Relaxed structures: P21/c PrCuS2(001) on P3221 SiO2(10-11)

2 cells of PrCuS2(001) on 3 of SiO2(10-11), with [1-10] along [1-10-1]; the film is strained by +4.7% and +1.3% in the plane and −2.3% along its normal. The learned potential PET-MAD placed the film on the substrate, for up to three pairs of terminations. DFT then relaxed up to 6 Å on each side of the interface, with the rest of the substrate held and the rest of the film rigid, and the same atoms of each slab alone.

The interface (28 Cu, 108 O, 28 Pr, 56 S and 54 Si atoms), relaxed in r2SCAN+rVV10:
274
Lattice="-7.311 -6.8404 0 7.311 -6.8404 0 0 0 57.6" pbc="T T F"
O -0.618 -11.086 6.777
O -3.055 -4.245 6.777
O 1.819 -4.245 6.777
Si -1.241 -10.576 8.071
Si -3.678 -3.736 8.071
Si 1.196 -3.736 8.071
O -1.223 -8.845 8.27
O 3.651 -8.845 8.27
O 1.214 -2.004 8.27
O -2.802 -10.886 8.458
O 2.072 -10.886 8.458
O -0.365 -4.046 8.458
Si -1.845 -7.809 9.233
Si 3.029 -7.809 9.233
Si 0.592 -0.969 9.233
O -6.16 -6.359 9.328
O -1.286 -6.359 9.328
O 3.588 -6.359 9.328
Si 1.095 -11.535 9.52
O -0.416 -11.012 9.466
Si -1.342 -4.695 9.52
Si 3.532 -4.695 9.52
O -2.853 -4.172 9.466
O 2.021 -4.172 9.466
O -3.141 -8.167 10.075
O 1.733 -8.167 10.075
O -0.704 -1.326 10.075
O 1.631 -11.27 11.027
O -0.806 -4.429 11.027
O 4.068 -4.429 11.027
Si -3.751 -7.775 11.549
Si 1.123 -7.775 11.549
Si 5.997 -7.775 11.549
O -5.261 -8.377 11.644
O -0.387 -8.377 11.644
O 4.487 -8.377 11.644
O -3.767 -6.181 11.652
O 1.107 -6.181 11.652
O 5.981 -6.181 11.652
Si -4.716 -4.979 12.178
Si 0.158 -4.979 12.178
Si 5.032 -4.979 12.178
O -1.33 -10.636 12.723
O -2.799 -8.429 12.664
O 2.075 -8.429 12.664
O -3.767 -3.795 12.723
O 1.107 -3.795 12.723
O -0.362 -1.588 12.664
Si -1.305 -9.024 12.85
Si 3.569 -9.024 12.85
Si 1.132 -2.183 12.85
O -5.636 -5.576 13.36
O -0.762 -5.576 13.36
O 4.112 -5.576 13.36
O -0.762 -8.64 14.318
O 4.112 -8.64 14.318
O 1.675 -1.8 14.318
Si 1.132 -12.033 14.828
Si -1.305 -5.192 14.828
Si 3.569 -5.192 14.828
O -0.345 -12.648 15.023
O 1.107 -10.421 14.955
O -2.782 -5.807 15.023
O 2.092 -5.807 15.023
O -1.33 -3.581 14.955
O 3.544 -3.581 14.955
Si -4.701 -9.226 15.5
Si 0.173 -9.226 15.5
Si -2.264 -2.385 15.5
O -3.767 -8.031 16.045
O 1.107 -8.031 16.045
O 5.981 -8.031 16.045
O -5.219 -5.804 15.977
O -0.345 -5.804 15.977
O 4.529 -5.804 15.977
Si -3.742 -6.419 16.172
Si 1.132 -6.419 16.172
Si 6.006 -6.419 16.172
O -0.762 -9.812 16.682
O 4.112 -9.812 16.682
O 1.675 -2.971 16.682
O -0.762 -12.876 17.64
O -3.199 -6.035 17.64
O 1.675 -6.035 17.64
Si -1.305 -9.428 18.15
Si 3.569 -9.428 18.15
Si 1.132 -2.588 18.15
O -2.782 -10.043 18.345
O 2.092 -10.043 18.345
O -6.204 -7.816 18.277
O -1.33 -7.816 18.277
O 3.544 -7.816 18.277
O -0.345 -3.202 18.345
Si 0.173 -13.462 18.822
Si -2.264 -6.621 18.822
Si 2.61 -6.621 18.822
O -0.345 -10.04 19.298
O -2.782 -3.2 19.298
O 2.092 -3.2 19.298
O 1.107 -12.267 19.367
O -1.33 -5.426 19.367
O 3.544 -5.426 19.367
Si 1.132 -10.655 19.493
Si -1.305 -3.814 19.493
Si 3.569 -3.814 19.493
O -3.199 -7.207 20.003
O 1.675 -7.207 20.003
O 6.549 -7.207 20.003
O -3.199 -10.271 20.962
O 1.675 -10.271 20.962
O -0.762 -3.431 20.962
O -5.301 -7.481 21.438
O -0.488 -7.394 21.432
Si -3.861 -6.807 21.396
Si 1.059 -6.84 21.442
Si 5.978 -6.815 21.462
O -1.336 -12.047 21.632
O 4.468 -7.342 21.605
O 0.985 -5.256 21.715
O -3.851 -5.245 21.694
Si -2.261 -10.846 22.169
Si 2.608 -10.777 22.174
Si 0.116 -3.988 22.215
O -1.288 -9.617 22.547
O 3.671 -9.635 22.512
O 2.012 -7.554 22.526
O 1.181 -2.834 22.589
O -0.348 -0.644 22.561
Si -1.255 -8.038 22.687
O -2.935 -7.482 22.717
Si 1.13 -1.24 22.676
Si 3.547 -8.04 22.752
O 1.695 -11.133 23.438
O 4.221 -4.425 23.494
O -0.785 -4.295 23.512
O -5.329 -7.64 23.983
O -0.628 -7.494 24.009
O 4.098 -7.706 24.194
Si -3.766 -7.649 24.35
O -3.159 -9.036 24.811
Si 1.309 -10.55 24.92
O 1.401 -8.943 24.94
O 6.155 -6.414 25.035
Si 3.884 -3.8 24.971
Si -1.068 -3.729 25.037
O -0.982 -2.112 25.027
O -0.219 -10.906 25.22
O -3.431 -6.422 25.239
O 1.404 -6.378 25.203
Si 0.424 -7.665 25.281
Si 5.262 -7.741 25.335
O -2.584 -4.056 25.435
O 2.364 -3.993 25.375
O 2.238 -11.311 25.979
Si -1.028 -12.016 26.064
O -0.044 -4.367 26.09
O -2.525 -11.264 26.182
Si -3.58 -5.079 26.187
Si 1.424 -5.073 26.184
S -0.818 -7.695 26.892
S 4.295 -7.668 27.16
O -0.52 -12.464 27.491
O 1.958 -5.424 27.646
O -3.347 -5.389 27.705
Pr 4.233 -4.81 28.815
Pr -6.673 -7.122 28.857
Pr 0.972 -7.335 28.984
S -0.388 -2.995 29.122
S -4.258 -8.955 29.165
Cu 5.163 -8.34 29.198
S -0.469 -10.046 29.34
Cu -2.128 -8.542 29.501
Pr -2.782 -4.554 29.718
S 3.044 -9.01 29.768
Cu 1.668 -3.312 30.529
Cu 1.439 -10.414 30.562
S 5.827 -6.589 30.621
S -1.25 -6.787 30.766
S -5.239 -5.741 30.803
S 2.218 -5.551 30.79
Cu -0.656 -2.548 31.316
Cu -0.651 -9.233 31.496
Pr -3.647 -7.794 32.229
Pr 3.685 -7.682 32.245
S -2.422 -10.399 32.498
S -2.358 -3.577 32.496
S 1.273 -2.503 32.758
Pr -0.021 -11.979 32.896
S 1.29 -9.325 32.857
Pr 0.065 -5.187 32.904
Cu 2.94 -10.63 33.832
Cu 2.94 -3.79 33.832
S -4.899 -6.054 34.205
S 2.412 -6.054 34.205
S -1.573 -7.292 34.262
S 5.738 -7.292 34.262
Cu -2.1 -9.561 34.631
Cu -2.1 -2.721 34.631
Pr 0.819 -8.221 35.533
Pr 0.819 -1.38 35.533
S -0.454 -10.861 35.718
S -0.454 -4.02 35.718
S -4.094 -9.826 36.069
S 3.217 -9.826 36.069
Pr -2.845 -5.639 36.248
Pr 4.466 -5.639 36.248
Cu 1.569 -11.111 37.154
Cu 1.569 -4.271 37.154
S -5.253 -6.55 37.521
S 2.058 -6.55 37.521
S -1.209 -7.789 37.582
S 6.102 -7.79 37.582
Cu -0.727 -10.069 37.952
Cu -0.727 -3.228 37.952
Pr -3.619 -8.696 38.854
Pr 3.692 -8.696 38.854
S -2.372 -11.351 39.037
S -2.372 -4.511 39.037
S 1.301 -10.315 39.382
S 1.301 -3.475 39.382
Pr 0.026 -12.963 39.569
Pr 0.026 -6.122 39.569
Cu -4.371 -4.783 40.471
Cu 2.94 -4.783 40.471
S -4.899 -7.047 40.843
S 2.412 -7.047 40.843
S -1.573 -8.285 40.9
S 5.738 -8.285 40.9
Cu -2.1 -10.554 41.269
Cu -2.1 -3.714 41.269
Pr 0.819 -9.214 42.171
Pr 0.819 -2.373 42.171
S -0.454 -11.854 42.356
S -0.454 -5.013 42.356
S -4.094 -3.979 42.707
S 3.217 -3.979 42.707
Pr -2.845 -6.632 42.886
Pr 4.466 -6.632 42.886
Cu 1.569 -12.104 43.792
Cu 1.569 -5.264 43.792
S -1.209 -8.783 44.221
S -5.253 -7.543 44.159
S 2.059 -7.543 44.159
S -1.209 -1.942 44.221
Cu -0.727 -11.062 44.59
Cu -0.727 -4.221 44.59
Pr -3.599 -9.719 45.477
Pr 3.712 -9.719 45.477
S -2.361 -5.493 45.665
S 4.95 -5.493 45.665
S 1.3 -11.306 46.014
S 1.3 -4.466 46.014
Pr -0.01 -7.103 46.257
Pr -0.01 -0.262 46.257
Cu -4.382 -5.758 47.102
Cu 2.929 -5.758 47.102
S -4.872 -8.059 47.444
S 2.439 -8.059 47.444
S -1.51 -9.286 47.756
S -1.51 -2.446 47.756
Cu -2.106 -11.525 47.875
Cu -2.106 -4.685 47.875
Pr 0.999 -10.266 48.893
Pr 0.999 -3.425 48.893
S -0.553 -12.771 49.069
S -0.553 -5.93 49.069
S -4.046 -5.052 49.303
S 3.265 -5.052 49.303
Cu -5.806 -6.744 49.382
Cu 1.505 -6.744 49.382
Pr -2.98 -7.622 49.519
Pr 4.331 -7.622 49.519
S -5.303 -8.457 50.816
S 2.008 -8.457 50.816

The strained slab of P21/c PrCuS2(001) alone (28 Cu, 28 Pr and 56 S atoms), relaxed in r2SCAN+rVV10:
112
Lattice="-7.311 -6.8404 0 7.311 -6.8404 0 0 0 38.4" pbc="T T F"
S -1.623 -6.228 7.664
S 5.688 -6.228 7.664
Cu -2.146 -8.045 8.923
Cu 5.165 -8.045 8.923
Pr -6.642 -7.091 8.932
Pr 0.669 -7.091 8.932
S -0.35 -9.67 9.132
S -0.35 -2.829 9.132
S -4.181 -8.788 9.387
S 3.13 -8.788 9.387
Pr -2.609 -4.449 9.615
Pr 4.702 -4.449 9.615
Cu 1.583 -10.054 10.542
Cu 1.583 -3.214 10.542
S -5.12 -5.457 10.691
S 2.191 -5.457 10.691
S -1.149 -6.643 11.02
S 6.162 -6.643 11.02
Cu -0.697 -8.98 11.311
Cu -0.697 -2.14 11.311
Pr -3.621 -7.62 12.148
Pr 3.69 -7.62 12.148
S -2.318 -10.255 12.407
S -2.318 -3.414 12.407
S 1.352 -9.224 12.778
S 1.352 -2.384 12.778
Pr 0.112 -11.832 12.952
Pr 0.112 -4.991 12.952
Cu 2.997 -10.524 13.822
Cu 2.997 -3.684 13.822
S -4.842 -5.948 14.194
S 2.47 -5.948 14.194
S -1.516 -7.186 14.251
S 5.795 -7.186 14.251
Cu -2.043 -9.455 14.62
Cu -2.043 -2.615 14.62
Pr 0.876 -8.115 15.522
Pr 0.876 -1.274 15.522
S -0.397 -10.755 15.707
S -0.397 -3.914 15.707
S -4.037 -9.72 16.058
S 3.274 -9.72 16.058
Pr -2.788 -5.533 16.238
Pr 4.523 -5.533 16.238
Cu 1.626 -11.005 17.143
Cu 1.626 -4.165 17.143
S -5.195 -6.444 17.51
S 2.116 -6.444 17.51
S -1.152 -7.684 17.572
S 6.159 -7.684 17.572
Cu -0.67 -9.963 17.941
Cu -0.67 -3.123 17.941
Pr -3.562 -8.591 18.843
Pr 3.749 -8.591 18.843
S -2.315 -11.245 19.026
S -2.315 -4.405 19.026
S 1.358 -10.209 19.371
S 1.358 -3.369 19.371
Pr 0.083 -12.857 19.558
Pr 0.083 -6.016 19.558
Cu -4.314 -4.677 20.46
Cu 2.997 -4.677 20.46
S -4.842 -6.941 20.832
S 2.47 -6.941 20.832
S -1.516 -8.179 20.89
S 5.795 -8.179 20.89
Cu -2.043 -10.448 21.258
Cu -2.043 -3.608 21.258
Pr 0.876 -9.108 22.161
Pr 0.876 -2.267 22.161
S -0.397 -11.748 22.345
S -0.397 -4.907 22.345
S -4.037 -3.873 22.696
S 3.274 -3.873 22.696
Pr -2.788 -6.526 22.876
Pr 4.523 -6.526 22.876
Cu 1.626 -11.998 23.782
Cu 1.626 -5.158 23.782
S -5.195 -7.437 24.149
S 2.116 -7.437 24.149
S -1.152 -8.677 24.21
S -1.152 -1.836 24.21
Cu -0.67 -10.956 24.579
Cu -0.67 -4.116 24.579
Pr -3.542 -9.613 25.466
Pr 3.769 -9.613 25.466
S -2.304 -5.387 25.654
S 5.007 -5.387 25.654
S 1.357 -11.201 26.003
S 1.357 -4.36 26.003
Pr 0.048 -6.997 26.246
Pr 0.048 -0.156 26.246
Cu -4.325 -5.652 27.091
Cu 2.986 -5.652 27.091
S -4.814 -7.954 27.433
S 2.497 -7.954 27.433
S -1.453 -9.181 27.745
S -1.453 -2.34 27.745
Cu -2.049 -11.42 27.865
Cu -2.049 -4.579 27.865
Pr 1.056 -10.16 28.882
Pr 1.056 -3.32 28.882
S -0.496 -12.665 29.059
S -0.496 -5.824 29.059
S -3.989 -4.946 29.292
S 3.322 -4.946 29.292
Cu -5.748 -6.638 29.371
Cu 1.563 -6.638 29.371
Pr -2.923 -7.516 29.509
Pr 4.388 -7.516 29.509
S -5.245 -8.351 30.805
S 2.065 -8.351 30.805

The interface (28 Cu, 108 O, 28 Pr, 56 S and 54 Si atoms), relaxed in r2SCAN+rVV10:
274
Lattice="-7.311 -6.8404 0 7.311 -6.8404 0 0 0 56" pbc="T T F"
O -4.094 -6.699 6.523
O 0.78 -6.699 6.523
O 5.654 -6.699 6.523
O -1.694 -8.196 6.67
O 3.18 -8.196 6.67
O 0.743 -1.355 6.67
Si -2.732 -6.988 7.133
Si 2.142 -6.988 7.133
Si 7.016 -6.988 7.133
O -3.172 -10.364 7.255
O 1.702 -10.364 7.255
O -0.735 -3.524 7.255
Si -1.994 -9.377 7.713
Si 2.88 -9.377 7.713
Si 0.443 -2.537 7.713
O 0.51 -12.634 7.867
O -1.927 -5.794 7.867
O 2.947 -5.794 7.867
Si 0.67 -11.102 8.26
O -0.741 -10.239 8.277
Si -1.767 -4.262 8.26
Si 3.107 -4.262 8.26
O -3.178 -3.399 8.277
O 1.696 -3.399 8.277
O -2.891 -8.199 8.712
O 1.983 -8.199 8.712
O -0.454 -1.358 8.712
O 1.455 -11.072 9.71
O -0.982 -4.232 9.71
O 3.892 -4.232 9.71
Si -3.702 -7.757 10.102
Si 1.172 -7.757 10.102
Si 6.046 -7.757 10.102
O -3.898 -6.143 10.081
O 0.976 -6.143 10.081
O 5.85 -6.143 10.081
O -5.158 -8.42 10.303
O -0.284 -8.42 10.303
O 4.59 -8.42 10.303
Si -4.792 -4.936 10.72
Si 0.082 -4.936 10.72
Si 4.956 -4.936 10.72
O -1.33 -10.636 11.299
O -2.744 -8.309 11.278
O 2.13 -8.309 11.278
O -3.767 -3.795 11.299
O 1.107 -3.795 11.299
O -0.307 -1.468 11.278
Si -1.305 -9.024 11.425
Si 3.569 -9.024 11.425
Si 1.132 -2.183 11.425
O -5.636 -5.576 11.935
O -0.762 -5.576 11.935
O 4.112 -5.576 11.935
O -0.762 -8.64 12.894
O 4.112 -8.64 12.894
O 1.675 -1.8 12.894
Si 1.132 -12.033 13.404
Si -1.305 -5.192 13.404
Si 3.569 -5.192 13.404
O 1.107 -10.421 13.53
O -1.33 -3.581 13.53
O 3.544 -3.581 13.53
O -0.345 -12.648 13.599
O -2.782 -5.807 13.599
O 2.092 -5.807 13.599
Si -4.701 -9.226 14.075
Si 0.173 -9.226 14.075
Si -2.264 -2.385 14.075
O -3.767 -8.031 14.62
O 1.107 -8.031 14.62
O 5.981 -8.031 14.62
O -5.219 -5.804 14.552
O -0.345 -5.804 14.552
O 4.529 -5.804 14.552
Si -3.742 -6.419 14.747
Si 1.132 -6.419 14.747
Si 6.006 -6.419 14.747
O -0.762 -9.812 15.257
O 4.112 -9.812 15.257
O 1.675 -2.971 15.257
O -0.762 -12.876 16.215
O -3.199 -6.035 16.215
O 1.675 -6.035 16.215
Si -1.305 -9.428 16.725
Si 3.569 -9.428 16.725
Si 1.132 -2.588 16.725
O -2.782 -10.043 16.92
O 2.092 -10.043 16.92
O -6.204 -7.816 16.852
O -1.33 -7.816 16.852
O 3.544 -7.816 16.852
O -0.345 -3.202 16.92
Si 0.173 -13.462 17.397
Si -2.264 -6.621 17.397
Si 2.61 -6.621 17.397
O 1.107 -12.267 17.942
O -0.345 -10.04 17.873
O -1.33 -5.426 17.942
O 3.544 -5.426 17.942
O -2.782 -3.2 17.873
O 2.092 -3.2 17.873
Si 1.132 -10.655 18.068
Si -1.305 -3.814 18.068
Si 3.569 -3.814 18.068
O -3.199 -7.207 18.578
O 1.675 -7.207 18.578
O 6.549 -7.207 18.578
O -3.199 -10.271 19.537
O 1.675 -10.271 19.537
O -0.762 -3.431 19.537
Si -3.708 -6.832 20.052
Si 1.141 -6.827 20.069
Si 6.033 -6.839 20.069
O -3.699 -5.214 20.121
O -1.345 -12.07 20.17
O -5.194 -7.433 20.188
O 4.582 -7.483 20.336
O -0.324 -7.432 20.347
O 1.053 -5.218 20.255
Si -2.258 -10.86 20.713
Si 2.645 -10.893 20.673
Si 0.156 -3.973 20.747
O -1.291 -9.682 21.215
O -2.768 -7.454 21.209
O 2.132 -7.435 21.181
O -0.285 -0.59 21.195
O 3.562 -9.709 21.261
O 1.134 -2.807 21.268
Si 3.571 -8.101 21.437
Si 1.198 -1.19 21.372
Si -1.303 -8.09 21.459
O 1.733 -11.573 21.819
O 4.098 -4.534 21.899
O -0.869 -4.385 21.944
O -5.463 -7.63 22.785
O -0.869 -7.826 22.994
O 3.993 -7.807 22.96
Si 1.102 -11.073 23.21
O 1.193 -9.458 23.237
O -0.397 -11.606 23.384
Si -1.469 -4.299 23.419
Si 3.578 -4.267 23.399
O -2.837 -5.162 23.495
O 2.09 -4.929 23.453
O -3.819 -9.52 23.716
O -1.695 -2.797 24.044
Si -4.9 -8.365 24.123
Si 0.206 -8.45 24.07
Si 4.949 -8.102 24.221
O 6.207 -7.088 24.194
O 1.995 -11.674 24.459
O 1.09 -7.155 24.511
O 4.536 -5.028 24.458
O -0.343 -4.881 24.475
Si 1.169 -5.566 24.605
Si -1.182 -12.333 24.661
Si -3.878 -5.554 24.694
O -4.062 -7.156 24.897
O 1.226 -2.118 24.985
O -0.359 -9.247 25.327
O 4.289 -7.99 25.671
Pr -0.297 -3.038 26.29
S -3.03 -4.771 26.454
S 1.761 -5.043 26.556
Pr 0.012 -10.684 27.022
Pr 3.908 -6.833 27.607
Cu 3.128 -10.12 27.805
Cu 2.785 -3.247 27.836
S 1.568 -8.448 28.023
S 1.387 -1.423 28.044
S -2.243 -9.474 28.123
Pr -3.417 -6.946 28.277
S -2.129 -2.421 28.428
Cu -0.512 -8.168 29.093
S -1.091 -12.6 29.16
Cu -0.532 -1.119 29.328
S -1.034 -5.939 29.354
S -5.014 -4.732 29.459
S 2.423 -4.749 29.572
Cu 1.776 -9.31 30.139
Cu 1.752 -2.518 30.093
Pr -2.583 -10.711 30.811
Pr -2.58 -3.882 30.839
S -3.862 -7.978 31.112
S 3.451 -8.016 31.158
S -0.224 -9.04 31.409
Pr 1.026 -6.372 31.426
S -0.205 -2.178 31.438
Pr -6.28 -6.359 31.469
Cu -1.866 -7.781 32.465
Cu 5.445 -7.781 32.465
S -1.338 -12.357 32.838
S -1.338 -5.516 32.838
S 2.648 -11.119 32.895
S 2.648 -4.279 32.895
Cu -4.137 -8.85 33.264
Cu 3.174 -8.85 33.264
Pr 0.255 -10.19 34.166
Pr 0.255 -3.35 34.166
S -5.783 -7.55 34.35
S 1.528 -7.55 34.35
S -2.143 -8.585 34.702
S 5.168 -8.585 34.702
Pr -3.391 -5.932 34.881
Pr 3.92 -5.932 34.881
Cu -0.495 -7.3 35.787
Cu 6.816 -7.3 35.787
S -0.984 -11.861 36.154
S 2.283 -10.621 36.215
S -0.984 -5.021 36.154
S 2.283 -3.781 36.215
Cu -5.51 -8.342 36.584
Cu 1.801 -8.342 36.584
Pr -2.618 -9.715 37.487
Pr -2.618 -2.874 37.487
S -3.864 -7.059 37.67
S 3.447 -7.059 37.67
S -0.227 -8.096 38.014
S -0.227 -1.255 38.014
Pr 1.049 -12.289 38.202
Pr 1.049 -5.448 38.202
Cu -1.866 -6.788 39.103
Cu 5.445 -6.788 39.103
S -1.338 -11.364 39.476
S 2.648 -10.126 39.533
S -1.338 -4.523 39.476
S 2.648 -3.286 39.533
Cu -4.137 -7.857 39.902
Cu 3.174 -7.857 39.902
Pr 0.255 -9.197 40.804
Pr 0.255 -2.357 40.804
S -5.783 -6.557 40.989
S 1.528 -6.557 40.989
S -2.143 -7.591 41.34
S 5.168 -7.591 41.34
Pr -3.391 -4.939 41.519
Pr 3.92 -4.939 41.519
Cu -0.495 -13.147 42.425
Cu -0.495 -6.306 42.425
S -0.984 -10.868 42.792
S -0.984 -4.027 42.792
S 2.283 -9.628 42.853
S 2.283 -2.788 42.853
Cu -5.51 -7.349 43.222
Cu 1.801 -7.349 43.222
Pr -2.637 -8.692 44.11
Pr 4.674 -8.692 44.11
S -3.876 -6.077 44.298
S 3.435 -6.077 44.298
S -0.226 -7.104 44.647
S -0.226 -0.264 44.647
Pr 1.084 -11.308 44.889
Pr 1.084 -4.468 44.889
Cu -1.855 -5.813 45.735
Cu 5.456 -5.813 45.735
S -1.365 -10.352 46.077
S -1.365 -3.511 46.077
S -4.727 -9.125 46.389
S 2.584 -9.125 46.389
Cu -4.13 -6.886 46.508
Cu 3.181 -6.885 46.508
Pr 0.076 -8.145 47.525
Pr 0.076 -1.305 47.525
S -5.684 -5.64 47.702
S 1.627 -5.64 47.702
S -2.191 -6.518 47.936
S 5.12 -6.518 47.936
Cu -0.431 -11.667 48.015
Cu -0.431 -4.827 48.015
Pr -3.256 -3.949 48.152
Pr 4.055 -3.949 48.152
S -0.934 -9.954 49.448
S -0.934 -3.114 49.448
